Relaxed point defects in GeMgCu2O4 (P2/c)

Each is one defect in a periodic cell, named by the atoms that it adds and removes. Nearby atoms may have rearranged, and its site needn't be the most stable one. Unless it was free, the lattice is the bulk crystal's, which may come from another functional.

One interstitial H atom (Cu64Ge32HMg32O128, charge +1), relaxed in r2SCAN:
257
Lattice="-1.6009 0 -14.6413 7.3913 -12.011 -4.8631 -7.3913 -12.011 4.8631" pbc="T T T"
Ge 5.42 -11.246 -18.291
O 4.236 -9.882 -17.834
O 4.229 -12.664 -17.71
Cu 1.736 -17.36 -15.864
Cu 1.734 -14.104 -15.854
Cu 1.73 -11.365 -15.852
Cu 1.733 -8.093 -15.854
Cu 1.735 -5.356 -15.854
Ge 4.7 -12.785 -15.844
Mg 4.686 -9.737 -15.848
O 3.513 -14.145 -15.393
O 3.514 -8.135 -15.397
O 3.505 -11.36 -15.275
O -0.758 -18.678 -13.992
O -0.763 -12.666 -13.993
O 5.187 -12.665 -13.984
O -0.761 -6.658 -13.993
O -0.766 -21.892 -13.886
O -0.765 -15.888 -13.874
O -0.767 -9.88 -13.873
O -0.765 -3.871 -13.874
Mg -1.98 -20.291 -13.433
Cu 1.017 -18.636 -13.44
Ge -1.959 -17.247 -13.425
Cu 1.011 -15.918 -13.416
Mg -1.963 -14.289 -13.423
Mg 3.981 -14.289 -13.407
Cu 1.01 -12.66 -13.415
Ge -1.962 -11.239 -13.423
Ge 3.981 -11.239 -13.406
Cu 1.01 -9.921 -13.416
Mg -1.962 -8.283 -13.422
Mg 3.981 -8.283 -13.408
Cu 1.01 -6.656 -13.416
Ge -1.961 -5.233 -13.423
Cu 1.01 -3.916 -13.416
Mg -1.964 -2.28 -13.424
O -3.153 -15.892 -12.964
O 2.786 -15.887 -12.955
O -3.159 -9.88 -12.966
O 2.788 -9.879 -12.958
O -3.156 -3.872 -12.966
O -3.16 -18.673 -12.845
O -3.165 -12.666 -12.848
O 2.783 -12.665 -12.838
O -3.164 -6.659 -12.848
O 2.784 -6.658 -12.84
O -1.484 -23.364 -11.557
O -1.477 -17.372 -11.553
O -1.49 -11.358 -11.553
O -1.485 -5.351 -11.556
O 4.459 -11.357 -11.545
O -1.486 -20.158 -11.442
O -1.492 -14.144 -11.437
O 4.453 -14.142 -11.426
O -1.494 -8.137 -11.435
O -1.486 -2.123 -11.437
Cu 0.301 -20.18 -11.014
Ge -2.689 -18.785 -10.983
Cu 0.285 -17.374 -10.974
Mg -2.685 -15.738 -10.983
Mg 3.257 -15.737 -10.972
Cu -5.657 -14.103 -10.995
Cu 0.285 -14.098 -10.978
Ge -2.686 -12.784 -10.987
Ge 3.257 -12.783 -10.97
Cu -5.656 -11.365 -11.003
Cu 0.284 -11.361 -10.977
Cu 6.227 -11.363 -10.956
Mg -2.686 -9.733 -10.985
Mg 3.256 -9.733 -10.971
Cu -5.656 -8.093 -10.999
Cu 0.284 -8.097 -10.977
Ge -2.687 -6.777 -10.986
Ge 3.257 -6.777 -10.971
Cu 0.286 -5.362 -10.978
Mg -2.684 -3.73 -10.985
O -3.883 -14.141 -10.529
O 2.061 -14.145 -10.519
O -3.885 -8.139 -10.527
O 2.062 -8.136 -10.52
O -3.883 -17.363 -10.41
O 2.05 -17.372 -10.403
O -3.896 -11.353 -10.407
O 2.056 -11.358 -10.401
O -3.889 -5.351 -10.411
O 2.057 -5.349 -10.401
O -2.202 -18.674 -9.123
O -8.148 -12.662 -9.13
O -2.213 -12.665 -9.119
O 3.735 -12.666 -9.107
O -2.211 -6.657 -9.119
O -2.21 -21.892 -9.005
O -2.213 -15.887 -9.001
O 3.726 -15.892 -8.991
O -2.222 -9.88 -8.994
O 3.728 -9.88 -8.989
O -2.215 -3.872 -9.001
Cu -6.374 -12.704 -8.58
Cu -0.447 -21.937 -8.508
Cu -0.442 -18.657 -8.527
Ge -3.411 -17.243 -8.543
Ge 2.532 -17.247 -8.532
Cu -0.439 -15.922 -8.536
Mg -3.408 -14.291 -8.548
Mg 2.534 -14.289 -8.534
Cu -0.439 -12.66 -8.539
Cu 5.505 -12.659 -8.525
Ge -3.408 -11.244 -8.549
Ge 2.532 -11.24 -8.534
Cu -6.404 -9.919 -8.474
Cu -0.442 -9.922 -8.536
Cu 5.504 -9.921 -8.529
Mg -3.404 -8.276 -8.548
Mg 2.532 -8.283 -8.535
Cu -0.438 -6.655 -8.54
Ge -3.409 -5.232 -8.549
Cu -0.438 -3.917 -8.538
O -4.605 -15.881 -8.093
O 1.337 -15.889 -8.082
O -4.609 -9.876 -8.087
O 1.336 -9.88 -8.081
O 1.338 -3.871 -8.082
O 1.33 -18.677 -7.967
O -4.618 -12.661 -7.974
O 1.332 -12.667 -7.962
O -4.615 -6.663 -7.973
O 1.333 -6.657 -7.962
H -6.884 -9.728 -6.845
O -2.932 -17.361 -6.682
O 3.008 -17.366 -6.671
O -2.935 -11.36 -6.685
O 3.009 -11.358 -6.67
O -2.934 -5.35 -6.683
O -2.938 -20.147 -6.564
O -2.943 -14.141 -6.564
O 3.005 -14.144 -6.551
O -2.938 -8.133 -6.564
O 3.005 -8.136 -6.551
Cu -1.164 -20.106 -6.099
Ge 1.808 -18.789 -6.093
Cu -1.164 -17.363 -6.094
Mg -4.136 -15.74 -6.108
Mg 1.81 -15.739 -6.095
Cu -7.108 -14.084 -6.107
Cu -1.164 -14.102 -6.102
Cu 4.781 -14.1 -6.089
Ge -4.131 -12.784 -6.108
Ge 1.809 -12.784 -6.096
Cu -1.16 -11.365 -6.103
Cu 4.78 -11.362 -6.092
Cu -7.102 -11.291 -6.116
Mg -4.101 -9.734 -6.098
Mg 1.81 -9.733 -6.096
Cu -1.159 -8.092 -6.101
Ge -4.126 -6.771 -6.111
Ge 1.811 -6.776 -6.096
Cu -1.16 -5.355 -6.102
Cu -1.164 -2.091 -6.1
O -5.336 -14.133 -5.656
O -5.324 -8.141 -5.652
O 0.613 -20.149 -5.643
O 0.613 -14.144 -5.643
O 0.616 -8.136 -5.641
O 0.613 -2.13 -5.643
O 0.609 -17.364 -5.524
O 0.609 -11.358 -5.522
O 6.554 -11.355 -5.508
O -5.331 -11.349 -5.534
O 0.61 -5.349 -5.522
O -3.656 -18.668 -4.245
O 2.287 -18.672 -4.23
O -3.658 -12.66 -4.247
O 2.286 -12.667 -4.231
O -3.658 -6.663 -4.249
O 2.288 -6.658 -4.231
O -3.663 -15.881 -4.128
O 2.282 -15.887 -4.111
O -3.662 -9.879 -4.118
O 2.282 -9.88 -4.111
Mg 1.086 -20.294 -3.659
Cu -1.886 -18.665 -3.662
Ge -4.858 -17.243 -3.671
Ge 1.087 -17.244 -3.658
Cu -1.886 -15.925 -3.665
Cu 4.059 -15.926 -3.65
Mg -4.856 -14.289 -3.668
Mg 1.085 -14.29 -3.657
Cu -7.832 -12.665 -3.668
Cu -1.885 -12.66 -3.664
Cu 4.056 -12.663 -3.65
Ge -4.856 -11.239 -3.662
Ge 1.086 -11.24 -3.657
Cu -1.883 -9.921 -3.658
Cu 4.057 -9.924 -3.654
Mg -4.849 -8.282 -3.661
Mg 1.087 -8.283 -3.657
Cu -1.885 -6.656 -3.664
Ge 1.087 -5.233 -3.657
Cu -1.887 -3.918 -3.665
Mg 1.086 -2.279 -3.659
O -0.109 -21.891 -3.208
O -0.11 -15.888 -3.203
O -6.055 -9.877 -3.219
O -0.108 -9.88 -3.202
O -0.11 -3.872 -3.203
O -0.112 -18.673 -3.083
O -6.06 -12.662 -3.103
O -0.115 -12.667 -3.084
O -0.114 -6.658 -3.084
O -0.112 -0.651 -3.083
O -4.38 -17.36 -1.807
O 1.564 -17.365 -1.791
O -4.382 -11.355 -1.805
O 1.562 -11.359 -1.791
O 1.564 -5.349 -1.791
O 1.56 -20.153 -1.67
O -4.387 -14.138 -1.688
O 1.558 -14.144 -1.672
O -4.387 -8.137 -1.684
O 1.559 -8.136 -1.672
Mg 0.355 -21.744 -1.232
Cu -2.611 -20.107 -1.231
Ge 0.364 -18.789 -1.221
Cu -2.609 -17.368 -1.228
Mg -5.58 -15.739 -1.233
Mg 0.362 -15.739 -1.22
Cu -2.609 -14.101 -1.228
Ge -5.583 -12.783 -1.231
Ge 0.362 -12.784 -1.219
Cu -2.608 -11.362 -1.227
Mg -5.581 -9.732 -1.229
Mg 0.363 -9.733 -1.218
Cu -2.609 -8.095 -1.225
Ge 0.363 -6.776 -1.219
Cu -2.61 -5.357 -1.227
Mg 0.361 -3.729 -1.219
Ge 0.363 -0.772 -1.222
O -0.832 -20.15 -0.768
O -0.834 -14.145 -0.764
O -0.832 -8.136 -0.764
O -0.832 -2.127 -0.764
O -6.781 -11.356 -0.661
O -0.836 -17.367 -0.644
O -0.839 -11.358 -0.645
O -0.839 -5.35 -0.645
O -5.105 -12.664 0.633
O -5.108 -15.883 0.752
O -5.108 -9.879 0.753
Cu -3.333 -18.666 1.212
Cu -3.331 -15.928 1.214
Cu -3.331 -12.663 1.205
Ge -6.304 -11.238 1.203
Cu -3.331 -9.921 1.209
Cu -3.332 -6.652 1.207
O -5.827 -11.352 3.076
O -5.832 -14.14 3.19

One interstitial H atom (Cu64Ge32HMg32O128, charge -1), relaxed in r2SCAN:
257
Lattice="-1.6009 0 -14.6413 7.3913 -12.011 -4.8631 -7.3913 -12.011 4.8631" pbc="T T T"
O 4.236 -9.877 -17.831
O 4.229 -12.664 -17.712
Cu 1.733 -17.37 -15.856
Cu 1.735 -14.098 -15.857
Cu 1.735 -11.358 -15.856
Cu 1.734 -8.1 -15.851
Ge 4.705 -12.779 -15.844
Cu 1.742 -5.368 -15.845
O 3.51 -14.139 -15.397
O 3.513 -8.134 -15.393
O 3.506 -11.348 -15.28
O -0.767 -18.672 -13.996
O -0.767 -12.665 -13.995
O 5.177 -12.658 -13.985
O -0.761 -6.664 -13.987
O -0.767 -21.888 -13.877
O -0.767 -15.885 -13.877
O -0.77 -9.88 -13.875
O -0.767 -3.872 -13.869
Ge -1.961 -23.25 -13.422
Mg -1.961 -20.294 -13.421
Cu 1.001 -18.681 -13.425
Ge -1.959 -17.244 -13.42
Cu 1.007 -15.925 -13.41
Mg -1.96 -14.289 -13.421
Mg 3.965 -14.283 -13.41
Cu 1.001 -12.644 -13.427
Ge -1.964 -11.238 -13.421
Ge 3.977 -11.229 -13.409
Cu 1.008 -9.912 -13.415
Mg -1.963 -8.281 -13.422
Mg 3.984 -8.279 -13.409
Cu 1.009 -6.656 -13.41
Ge -1.963 -5.236 -13.421
Cu 1.008 -3.916 -13.407
Mg -1.964 -2.277 -13.421
O -3.15 -15.883 -12.964
O 2.778 -15.883 -12.955
O -3.158 -9.879 -12.967
O 2.784 -9.862 -12.958
O -3.157 -3.874 -12.964
O 2.761 -12.637 -12.856
O -3.156 -18.671 -12.847
O -3.16 -12.666 -12.849
O -3.163 -6.661 -12.848
O 2.781 -6.657 -12.835
O -1.484 -23.365 -11.557
O -1.482 -17.36 -11.555
O -1.489 -11.355 -11.556
O -1.486 -5.352 -11.556
O 4.417 -14.095 -11.459
O 4.449 -11.336 -11.548
O -1.49 -20.148 -11.438
O -1.493 -14.142 -11.439
O -1.491 -8.139 -11.44
O -1.493 -2.129 -11.437
Mg -2.684 -21.743 -10.983
Cu 0.287 -20.108 -10.976
Ge -2.681 -18.787 -10.982
Cu 0.288 -17.362 -10.978
Mg -2.684 -15.738 -10.983
Mg 3.304 -15.733 -10.958
Cu -5.655 -14.094 -10.987
Cu 0.282 -14.105 -10.974
Ge -2.686 -12.783 -10.983
Ge 3.241 -12.772 -10.98
Cu -5.66 -11.359 -10.991
Cu 0.281 -11.356 -10.976
Cu 6.229 -11.43 -10.97
Mg -2.686 -9.733 -10.984
Mg 3.259 -9.728 -10.971
Cu -5.658 -8.096 -10.994
Cu 0.284 -8.093 -10.971
Ge -2.686 -6.778 -10.981
Ge 3.257 -6.774 -10.968
Cu 0.281 -5.357 -10.964
Mg -2.685 -3.729 -10.977
O -3.879 -14.143 -10.528
O 2.051 -14.139 -10.514
O -3.881 -8.142 -10.533
O 2.063 -8.134 -10.515
O -3.881 -17.361 -10.41
O 2.05 -17.362 -10.397
O -3.887 -11.357 -10.412
O 2.049 -11.344 -10.398
O -3.889 -5.353 -10.419
O 2.057 -5.349 -10.397
O -2.208 -18.669 -9.117
O -8.153 -12.663 -9.128
O -2.211 -12.666 -9.118
O 3.727 -12.659 -9.106
O -2.211 -6.665 -9.125
O -2.214 -21.884 -9.003
O -2.223 -15.881 -9.001
O 3.69 -15.882 -8.96
O -2.215 -9.882 -9.003
O 3.727 -9.874 -8.987
O -2.225 -3.876 -8.998
Cu -6.382 -9.92 -8.551
Cu -0.438 -21.934 -8.535
Cu -0.438 -18.667 -8.536
Ge -3.411 -17.243 -8.544
Ge 2.522 -17.24 -8.532
Cu -0.453 -15.925 -8.526
Mg -3.413 -14.287 -8.545
Mg 2.518 -14.292 -8.535
Cu -6.383 -12.658 -8.55
Cu -0.439 -12.657 -8.538
Cu 5.506 -12.674 -8.54
Ge -3.41 -11.239 -8.546
Ge 2.536 -11.238 -8.534
Cu -0.438 -9.918 -8.537
Cu 5.506 -9.925 -8.533
Mg -3.408 -8.283 -8.545
Mg 2.53 -8.279 -8.529
Cu -0.449 -6.639 -8.501
Ge -3.426 -5.24 -8.547
Cu -0.449 -3.912 -8.515
O -4.607 -15.883 -8.089
O 1.311 -15.885 -8.058
O -4.605 -9.882 -8.092
O 1.339 -9.879 -8.078
O 1.341 -3.872 -8.077
O 1.329 -18.676 -7.956
O -4.611 -12.666 -7.973
O 1.33 -12.661 -7.956
O -4.632 -6.685 -7.995
O 1.338 -6.658 -7.96
O -2.934 -17.358 -6.681
O 3.002 -17.364 -6.658
O -2.932 -11.357 -6.682
O 3.008 -11.354 -6.666
O -2.969 -5.389 -6.709
O -2.939 -20.142 -6.563
O -2.94 -14.142 -6.564
O -2.938 -8.145 -6.563
O 3.001 -14.139 -6.547
O 3.012 -8.142 -6.549
Cu -1.162 -20.109 -6.1
Ge 1.812 -18.785 -6.094
Cu -1.164 -17.368 -6.098
Mg -4.136 -15.737 -6.106
Mg 1.81 -15.738 -6.092
Cu -7.109 -14.098 -6.106
Cu -1.163 -14.099 -6.1
Cu 4.789 -14.12 -6.11
Ge -4.134 -12.781 -6.107
Ge 1.81 -12.782 -6.094
Cu -7.107 -11.365 -6.104
Cu -1.161 -11.354 -6.101
Cu 4.782 -11.37 -6.094
Mg -4.128 -9.73 -6.107
Mg 1.807 -9.73 -6.094
Cu -1.159 -8.046 -6.104
Ge -4.14 -6.78 -6.115
Ge 1.819 -6.779 -6.083
Cu -1.158 -5.207 -6.092
Cu -1.16 -2.159 -6.102
O -5.329 -14.14 -5.654
O -5.331 -8.145 -5.651
O 0.615 -20.144 -5.638
O 0.613 -14.14 -5.635
O 0.617 -8.143 -5.636
O 0.657 -2.096 -5.642
O 0.606 -17.36 -5.516
O -5.331 -11.353 -5.537
O 0.61 -11.355 -5.519
O 6.552 -11.355 -5.508
O 0.662 -5.382 -5.512
H -1.393 -3.707 -5.416
O -3.654 -18.672 -4.245
O 2.285 -18.669 -4.226
O -3.654 -12.662 -4.246
O 2.287 -12.666 -4.227
O -3.659 -6.657 -4.243
O 2.307 -6.679 -4.206
O -3.661 -15.883 -4.13
O 2.281 -15.883 -4.108
O -3.661 -9.88 -4.124
O 2.283 -9.882 -4.11
Mg 1.084 -20.292 -3.657
Cu -1.886 -18.666 -3.664
Ge -4.857 -17.245 -3.664
Ge 1.086 -17.244 -3.656
Cu -1.885 -15.924 -3.665
Cu 4.06 -15.926 -3.653
Mg -4.857 -14.286 -3.668
Mg 1.086 -14.288 -3.656
Cu -1.885 -12.656 -3.665
Cu 4.061 -12.662 -3.656
Ge -4.859 -11.236 -3.669
Ge 1.087 -11.238 -3.656
Cu -1.883 -9.916 -3.666
Cu 4.06 -9.92 -3.65
Mg -4.85 -8.276 -3.671
Mg 1.087 -8.282 -3.655
Cu -1.883 -6.636 -3.669
Cu -1.864 -3.899 -3.709
Mg 1.087 -2.282 -3.658
Cu -7.841 -12.678 -3.638
Ge 1.102 -5.232 -3.648
O -0.11 -21.887 -3.2
O -0.108 -15.883 -3.199
O -6.051 -9.873 -3.217
O -0.107 -9.881 -3.199
O -0.065 -3.883 -3.152
O -0.116 -18.67 -3.082
O -6.05 -12.658 -3.104
O -0.114 -12.665 -3.083
O -0.11 -6.664 -3.078
O -0.113 -0.651 -3.084
O -4.363 -17.359 -1.812
O 1.562 -17.361 -1.791
O 1.562 -11.357 -1.789
O -4.373 -11.343 -1.805
O 1.581 -5.37 -1.772
O 1.556 -20.147 -1.673
O -4.363 -14.137 -1.698
O 1.559 -14.142 -1.674
O -4.387 -8.136 -1.684
O 1.557 -8.149 -1.666
Cu -2.596 -5.322 -1.266
Mg 0.361 -21.745 -1.22
Cu -2.606 -20.108 -1.227
Ge 0.361 -18.787 -1.219
Cu -2.602 -17.362 -1.228
Mg -5.581 -15.733 -1.227
Mg 0.365 -15.738 -1.218
Cu -2.597 -14.101 -1.234
Ge -5.563 -12.772 -1.231
Ge 0.363 -12.782 -1.219
Cu -2.605 -11.354 -1.228
Mg -5.585 -9.729 -1.232
Mg 0.36 -9.733 -1.217
Cu -2.609 -8.084 -1.227
Ge 0.367 -6.779 -1.218
Mg 0.378 -3.731 -1.213
Ge 0.363 -0.771 -1.22
O -0.83 -20.148 -0.763
O -0.826 -14.143 -0.762
O -0.833 -8.138 -0.761
O -0.828 -2.129 -0.761
O -6.777 -11.342 -0.656
O -0.835 -17.36 -0.645
O -0.837 -11.355 -0.646
O -0.833 -5.354 -0.64
O -5.093 -12.648 0.646
O -5.09 -15.881 0.753
O -5.109 -9.868 0.754
Cu -3.324 -18.676 1.226
Cu -3.322 -15.922 1.211
Cu -3.329 -12.652 1.221
Ge -6.303 -11.234 1.204
Cu -3.334 -9.915 1.214
Cu -3.33 -6.649 1.203
O -5.831 -11.35 3.074
O -5.826 -14.132 3.198

One interstitial H atom (Cu64Ge32HMg32O128, atomic moments summing to 0.9 μB), relaxed in r2SCAN:
257
Lattice="-1.6009 0 -14.6413 7.3913 -12.011 -4.8631 -7.3913 -12.011 4.8631" pbc="T T T"
Ge 5.413 -11.242 -18.293
O 4.22 -9.881 -17.833
O 4.217 -12.679 -17.725
Cu 1.734 -17.362 -15.858
Cu 1.731 -14.103 -15.855
Ge 4.699 -12.783 -15.852
Cu 1.726 -11.361 -15.85
Cu 1.731 -5.354 -15.853
Cu 1.725 -8.097 -15.848
O 3.508 -14.145 -15.395
O 3.499 -8.133 -15.386
O 3.493 -11.359 -15.269
O -0.762 -18.672 -13.993
O -0.762 -12.666 -13.995
O 5.181 -12.665 -13.982
O -0.762 -6.661 -13.995
O -0.794 -21.897 -13.906
O -0.767 -15.884 -13.876
O -0.768 -9.88 -13.876
O -0.768 -3.876 -13.877
Mg -1.976 -20.296 -13.427
Cu 1.013 -18.653 -13.424
Ge -1.962 -17.243 -13.421
Cu 1.01 -15.919 -13.418
Mg -1.962 -14.288 -13.422
Mg 3.982 -14.287 -13.41
Cu 1.008 -12.66 -13.414
Ge -1.963 -11.24 -13.423
Ge 3.98 -11.241 -13.409
Cu 1.009 -9.92 -13.413
Mg -1.963 -8.283 -13.423
Mg 3.98 -8.282 -13.408
Cu 1.009 -6.656 -13.415
Ge -1.963 -5.235 -13.423
Cu 1.009 -3.918 -13.416
Mg -1.964 -2.28 -13.424
O -3.156 -15.883 -12.965
O 2.786 -15.883 -12.955
O -3.158 -9.88 -12.97
O 2.786 -9.88 -12.952
O -3.158 -3.876 -12.968
O -3.17 -18.662 -12.853
O -3.164 -12.667 -12.851
O -3.164 -6.66 -12.851
O 2.779 -12.667 -12.835
O 2.78 -6.658 -12.835
O -1.516 -23.384 -11.562
O -1.485 -17.36 -11.554
O -1.488 -11.358 -11.558
O -1.486 -5.352 -11.558
O 4.457 -11.357 -11.543
O -1.512 -20.135 -11.44
O -1.493 -14.141 -11.438
O 4.45 -14.142 -11.425
O -1.493 -8.137 -11.44
O -1.49 -2.133 -11.439
Mg -2.699 -21.744 -10.986
Cu 0.296 -20.175 -11.003
Ge -2.695 -18.784 -10.984
Cu 0.284 -17.385 -10.97
Mg -2.685 -15.737 -10.982
Mg 3.254 -15.736 -10.97
Cu -5.659 -14.106 -10.992
Cu 0.283 -14.095 -10.977
Ge -2.689 -12.782 -10.985
Ge 3.256 -12.782 -10.971
Cu -5.661 -11.361 -10.99
Cu 0.284 -11.36 -10.979
Cu 6.228 -11.363 -10.963
Mg -2.689 -9.734 -10.986
Mg 3.257 -9.734 -10.97
Cu -5.66 -8.096 -10.995
Cu 0.284 -8.098 -10.979
Ge -2.688 -6.777 -10.986
Ge 3.256 -6.777 -10.97
Cu 0.284 -5.36 -10.978
Mg -2.684 -3.728 -10.984
O -3.883 -14.143 -10.531
O 2.06 -14.14 -10.516
O -3.884 -8.135 -10.532
O 2.061 -8.137 -10.517
O -3.889 -17.358 -10.41
O 2.056 -17.356 -10.396
O -3.89 -11.358 -10.414
O 2.055 -11.356 -10.398
O 2.055 -5.353 -10.398
O -3.888 -5.35 -10.413
O -2.211 -18.669 -9.116
O -8.155 -12.669 -9.133
O -2.211 -12.668 -9.121
O 3.733 -12.665 -9.105
O -2.21 -6.658 -9.121
O -2.215 -21.891 -9
O -2.217 -15.883 -8.997
O 3.727 -15.878 -8.986
O -2.205 -9.882 -9.009
O 3.727 -9.88 -8.987
O -2.216 -3.874 -9
Cu -6.382 -12.677 -8.562
Cu -0.44 -21.934 -8.527
Cu -0.439 -18.661 -8.54
Ge -3.41 -17.244 -8.544
Ge 2.534 -17.24 -8.531
Cu -0.441 -15.92 -8.533
Mg -3.414 -14.287 -8.545
Mg 2.531 -14.286 -8.533
Cu -0.44 -12.661 -8.541
Cu 5.504 -12.664 -8.526
Ge -3.407 -11.239 -8.547
Ge 2.532 -11.239 -8.533
Cu -6.412 -9.911 -8.471
Cu -0.433 -9.92 -8.547
Cu 5.504 -9.923 -8.529
Mg -3.403 -8.283 -8.547
Mg 2.533 -8.283 -8.533
Cu -0.438 -6.656 -8.54
Ge -3.412 -5.233 -8.546
Cu -0.44 -3.919 -8.537
O -4.606 -15.886 -8.091
O 1.337 -15.882 -8.077
O -4.587 -9.877 -8.102
O 1.341 -9.879 -8.079
O 1.337 -3.876 -8.077
O 1.332 -18.668 -7.96
O -4.616 -12.664 -7.972
O 1.331 -12.665 -7.961
O -4.611 -6.658 -7.972
O 1.333 -6.66 -7.96
H -6.892 -9.731 -6.808
O -2.935 -17.361 -6.679
O 3.007 -17.359 -6.664
O -2.929 -11.362 -6.682
O 3.005 -11.358 -6.668
O -2.932 -5.344 -6.68
O -2.94 -20.148 -6.561
O -2.942 -14.147 -6.562
O -2.93 -8.131 -6.565
O 3.002 -8.137 -6.55
O 3.001 -14.142 -6.549
Cu -1.164 -20.107 -6.099
Ge 1.807 -18.786 -6.094
Cu -1.165 -17.363 -6.097
Mg -4.138 -15.74 -6.107
Mg 1.808 -15.738 -6.093
Cu -7.109 -14.083 -6.108
Cu -1.165 -14.106 -6.102
Cu 4.78 -14.107 -6.091
Ge -4.131 -12.786 -6.103
Ge 1.805 -12.783 -6.096
Cu -1.162 -11.364 -6.103
Cu 4.774 -11.371 -6.094
Cu -7.108 -11.27 -6.119
Mg -4.132 -9.731 -6.106
Mg 1.807 -9.734 -6.096
Cu -1.157 -8.094 -6.104
Ge -4.123 -6.769 -6.103
Ge 1.809 -6.777 -6.095
Cu -1.16 -5.352 -6.101
Cu -1.165 -2.093 -6.098
O -5.333 -14.145 -5.653
O 0.613 -20.147 -5.642
O 0.612 -14.144 -5.641
O -5.306 -8.114 -5.633
O 0.617 -8.137 -5.64
O 0.613 -2.135 -5.64
O 0.607 -17.36 -5.521
O -5.314 -11.374 -5.519
O 0.607 -11.357 -5.523
O 6.541 -11.371 -5.518
O 0.61 -5.351 -5.522
O -3.658 -18.671 -4.242
O 2.285 -18.669 -4.229
O -3.647 -12.681 -4.231
O 2.281 -12.667 -4.231
O 2.285 -6.66 -4.23
O -3.647 -6.643 -4.234
O -3.664 -15.887 -4.124
O 2.279 -15.884 -4.11
O -3.656 -9.88 -4.117
O 2.275 -9.881 -4.113
Mg 1.085 -20.294 -3.659
Cu -1.887 -18.665 -3.662
Ge -4.859 -17.246 -3.669
Ge 1.085 -17.244 -3.656
Cu -1.887 -15.926 -3.662
Cu 4.057 -15.924 -3.652
Mg -4.859 -14.291 -3.668
Mg 1.084 -14.289 -3.657
Cu -7.828 -12.661 -3.685
Cu -1.882 -12.673 -3.657
Cu 4.051 -12.67 -3.657
Ge -4.85 -11.244 -3.665
Ge 1.084 -11.241 -3.657
Cu -1.883 -9.921 -3.659
Mg -4.846 -8.279 -3.664
Mg 1.085 -8.283 -3.657
Cu -1.881 -6.646 -3.657
Ge 1.087 -5.234 -3.657
Cu -1.887 -3.91 -3.662
Mg 1.085 -2.279 -3.657
Cu 4.048 -9.923 -3.65
O -0.11 -21.892 -3.208
O -0.11 -15.885 -3.202
O -6.05 -9.88 -3.218
O -0.108 -9.88 -3.201
O -0.109 -3.875 -3.203
O -0.114 -18.67 -3.086
O -6.059 -12.669 -3.096
O -0.113 -12.667 -3.083
O -0.112 -6.66 -3.084
O -0.115 -0.657 -3.086
O -4.381 -17.363 -1.804
O 1.563 -17.361 -1.791
O -4.381 -11.359 -1.8
O 1.56 -11.357 -1.792
O 1.562 -5.352 -1.791
O 1.555 -20.149 -1.674
O -4.389 -14.146 -1.683
O 1.555 -14.143 -1.673
O -4.388 -8.134 -1.681
O 1.553 -8.138 -1.673
Mg 0.349 -21.748 -1.227
Cu -2.613 -20.103 -1.23
Ge 0.362 -18.788 -1.219
Cu -2.609 -17.365 -1.226
Mg -5.582 -15.741 -1.231
Mg 0.361 -15.739 -1.219
Cu -2.611 -14.106 -1.224
Ge -5.584 -12.785 -1.232
Ge 0.362 -12.783 -1.218
Cu -2.61 -11.365 -1.224
Mg -5.583 -9.734 -1.233
Mg 0.36 -9.734 -1.219
Cu -2.611 -8.093 -1.222
Ge 0.361 -6.778 -1.219
Cu -2.612 -5.352 -1.225
Mg 0.362 -3.731 -1.219
Ge 0.359 -0.775 -1.22
O -0.838 -20.142 -0.772
O -0.833 -14.143 -0.764
O -0.834 -8.137 -0.765
O -0.833 -2.139 -0.768
O -6.783 -11.359 -0.66
O -0.837 -17.36 -0.646
O -0.839 -11.358 -0.646
O -0.839 -5.352 -0.647
O -5.106 -12.668 0.634
O -5.11 -15.886 0.754
O -5.111 -9.881 0.752
Cu -3.336 -18.661 1.209
Cu -3.332 -15.924 1.214
Cu -3.334 -12.665 1.21
Ge -6.305 -11.242 1.205
Cu -3.334 -9.922 1.211
Cu -3.334 -6.653 1.21
O -5.831 -11.359 3.07
O -5.835 -14.145 3.19
